Relaxed structures: C2/m NbTe2(20-1) on Fm-3m K2Se(111)

3 cells of NbTe2(20-1) on 4 of K2Se(111), with [132] along [10-1]; the film is strained by −2.1% and −3.9% in the plane and +2.8% along its normal. The learned potential PET-MAD placed the film on the substrate, for up to three pairs of terminations. DFT then relaxed up to 6 Å on each side of the interface, with the rest of the substrate held and the rest of the film rigid, and the same atoms of each slab alone.

The interface (40 K, 18 Nb, 20 Se and 36 Te atoms), relaxed in r2SCAN+rVV10:
114
Lattice="10.7991 0 0 -5.3996 9.3523 0 0 0 48" pbc="T T F"
K 2.698 1.564 7.128
K 8.097 1.564 7.128
K -0.002 6.24 7.128
K 5.398 6.24 7.128
Se 0 3.121 8.204
Se 5.4 3.121 8.204
Se -2.699 7.797 8.204
Se 2.7 7.797 8.204
K 0.006 0.008 9.335
K 5.405 0.008 9.335
K -2.694 4.685 9.335
K 2.705 4.685 9.335
K 0 3.117 11.523
K 5.4 3.117 11.523
K -2.7 7.794 11.523
K 2.7 7.794 11.523
Se 0 0 12.625
Se 5.4 0 12.625
Se -2.7 4.676 12.625
Se 2.7 4.676 12.625
K 2.7 1.559 13.727
K 8.099 1.559 13.727
K 0 6.235 13.727
K 5.4 6.235 13.727
K 0 0 15.932
K 5.4 0 15.932
K -2.7 4.676 15.932
K 2.7 4.676 15.932
Se 2.7 1.559 17.034
Se 8.099 1.559 17.034
Se 0 6.235 17.034
Se 5.4 6.235 17.034
K 0 3.117 18.136
K 5.4 3.117 18.136
K -2.7 7.794 18.136
K 2.7 7.794 18.136
K 2.7 1.559 20.34
K 8.099 1.559 20.34
K 0 6.235 20.34
K 5.4 6.235 20.34
Se 0 3.117 21.443
Se 5.4 3.117 21.443
Se -2.7 7.794 21.443
Se 2.7 7.794 21.443
K -2.697 4.677 22.54
K 2.697 4.685 22.557
K 0.008 9.347 22.56
K 5.396 9.348 22.575
K -0.009 3.091 24.784
K 5.398 3.117 24.761
K -2.728 7.797 24.785
K 2.724 7.803 24.833
Se 2.697 4.679 25.815
Se 8.078 4.663 25.788
Se 0 9.349 25.816
Se 0.005 0.001 25.872
K -0.077 6.191 26.886
K 2.735 1.585 26.966
K 8.077 1.63 27.109
K 5.45 6.172 27.127
Te 1.155 0.74 30.022
Te 4.705 0.695 29.978
Te 2.896 3.825 29.976
Te -0.628 3.86 29.983
Te -2.429 6.984 29.985
Te 1.126 6.95 30
Te 6.507 3.82 30.405
Te 8.309 0.69 30.462
Te 4.698 6.948 30.458
Nb 4.363 2.588 31.953
Nb 1.11 2.804 31.987
Nb 2.566 5.697 31.967
Nb -0.681 5.902 31.968
Nb 0.759 8.825 31.967
Nb -2.48 9.019 31.985
Nb 8.689 3.002 32.056
Nb 6.893 6.114 32.056
Nb 5.09 9.232 32.085
Te 6.54 1.773 33.542
Te 4.748 4.878 33.541
Te 2.938 7.999 33.558
Te 2.826 1.698 33.942
Te -0.778 7.924 33.947
Te -0.644 1.79 34.025
Te 1.019 4.817 33.951
Te -2.437 4.898 34.012
Te -4.234 8.006 34.025
Te 8.024 0.533 36.905
Te 6.224 3.65 36.905
Te 4.424 6.768 36.905
Te 4.55 0.607 36.951
Te 2.75 3.724 36.951
Te 0.95 6.842 36.951
Te 0.851 0.554 37.406
Te -0.949 3.672 37.406
Te -2.749 6.789 37.406
Nb 7.682 2.416 38.859
Nb 4.458 2.635 38.92
Nb 5.882 5.533 38.859
Nb 2.658 5.752 38.92
Nb 4.082 8.65 38.859
Nb 0.858 8.87 38.92
Nb 1.242 2.856 38.972
Nb -0.558 5.973 38.972
Nb -2.357 9.09 38.972
Te 9.864 1.595 40.475
Te 8.064 4.712 40.475
Te 6.264 7.83 40.475
Te 2.688 1.612 40.932
Te 6.191 1.556 40.895
Te 0.888 4.73 40.932
Te 4.391 4.674 40.895
Te -0.911 7.847 40.932
Te 2.591 7.791 40.895

The strained slab of C2/m NbTe2(20-1) alone (18 Nb and 36 Te atoms), relaxed in r2SCAN+rVV10:
54
Lattice="10.7991 0 0 -5.3996 9.3523 0 0 0 24" pbc="T T F"
Te 1.29 0.827 6.548
Te 4.812 0.765 6.491
Te -0.522 3.949 6.52
Te 3.006 3.899 6.49
Te -2.311 7.047 6.523
Te 1.212 7.007 6.498
Te 8.436 0.776 6.937
Te 6.634 3.895 6.932
Te 4.833 7.02 6.928
Nb 4.482 2.664 8.466
Nb 1.214 2.908 8.509
Nb 2.695 5.779 8.482
Nb -0.559 5.983 8.514
Nb 0.883 8.9 8.479
Nb -2.339 9.063 8.51
Nb 8.796 3.065 8.583
Nb 6.985 6.184 8.581
Nb 5.195 9.301 8.59
Te 6.646 1.843 10.06
Te 4.85 4.95 10.069
Te 3.049 8.076 10.065
Te 2.941 1.771 10.446
Te -0.524 1.857 10.54
Te 1.148 4.899 10.479
Te -2.326 4.969 10.536
Te -0.649 8.005 10.479
Te -4.122 8.08 10.539
Te 8.161 0.624 13.423
Te 6.361 3.742 13.423
Te 4.561 6.859 13.423
Te 4.686 0.699 13.469
Te 2.886 3.816 13.469
Te 1.086 6.933 13.469
Te 0.988 0.646 13.924
Te -0.812 3.763 13.924
Te -2.612 6.881 13.924
Nb 7.819 2.507 15.377
Nb 4.595 2.727 15.438
Nb 6.019 5.625 15.377
Nb 2.795 5.844 15.438
Nb 4.219 8.742 15.377
Nb 0.995 8.961 15.438
Nb 1.379 2.947 15.49
Nb -0.421 6.065 15.49
Nb -2.221 9.182 15.49
Te -0.799 1.686 16.992
Te -2.598 4.804 16.992
Te -4.398 7.921 16.992
Te 6.327 1.648 17.413
Te 2.825 1.704 17.45
Te 1.025 4.822 17.45
Te 4.528 4.765 17.413
Te -0.775 7.939 17.45
Te 2.728 7.883 17.413
